Computed properties of HfZrO3 (C2/m)

HfZrO3 was built from HfZrS3 (C2/m; itself a constructed crystal) by replacing S by O.

Structure relaxed by r2SCAN in the program VASP. Relaxed separately: PBEsol (VASP) and the machine-learned potential MACE-MPA-0.

Computing times, on virtual CPUs of a shared Intel Xeon server
Method | k-points | One run
r2SCAN (VASP) | 6×6×6 | not given
r2SCAN (GPAW) | 6×6×6 | 5.9 min on 8 CPUs
PBEsol (VASP) | 6×6×6 | not given
MS-PBEl (VASP) | 6×6×6 | not given
MACE-MPA-0 | n/a | under 1 s on 1 CPU
One run is the wall time to compute the 10-atom cell from scratch, at fixed geometry with those k-points, plus any analysis of its bands, orbitals and charges, which differs between methods.

A machine-learned potential finds that this structure, once disturbed, distorts and gains at least 11 meV per atom. The density of states is a broadened average over interpolated bands, and can be 20% or more from the value at the Fermi level itself.

data_HfZrO3
_symmetry_space_group_name_H-M 'C2/m'
_symmetry_Int_Tables_number 12
_cell_length_a 5.549
_cell_length_b 9.164
_cell_length_c 5.374
_cell_angle_alpha 90
_cell_angle_beta 108.14
_cell_angle_gamma 90
loop_
_atom_site_label
_atom_site_fract_x
_atom_site_fract_y
_atom_site_fract_z
O1 0.7104 0 0.2138
O2 0.2681 0.1661 0.2507
Zr1 0 0 0
Zr2 0 0.5 0.5
Hf1 0 0.3132 0

Property | Method and value
Formation energy (eV/atom) | r2SCAN gives −3.169, PBEsol gives −3.038, MACE-MPA-0 gives −2.978
Volume per atom (Å³) | r2SCAN gives 12.98, PBEsol gives 12.68, MACE-MPA-0 gives 13.38
Bulk modulus (GPa) | MACE-MPA-0 gives 124
Density of states within 0.4 eV of E_F (states/eV per atom) | r2SCAN gives 0.26, PBEsol gives 0.32

It has no band gap in r2SCAN, and the states at the Fermi level are mainly Hf d and Zr d.

At 0 K, MACE-MPA-0 finds it unstable, with imaginary vibration at the zone centre (down to 65i cm⁻¹).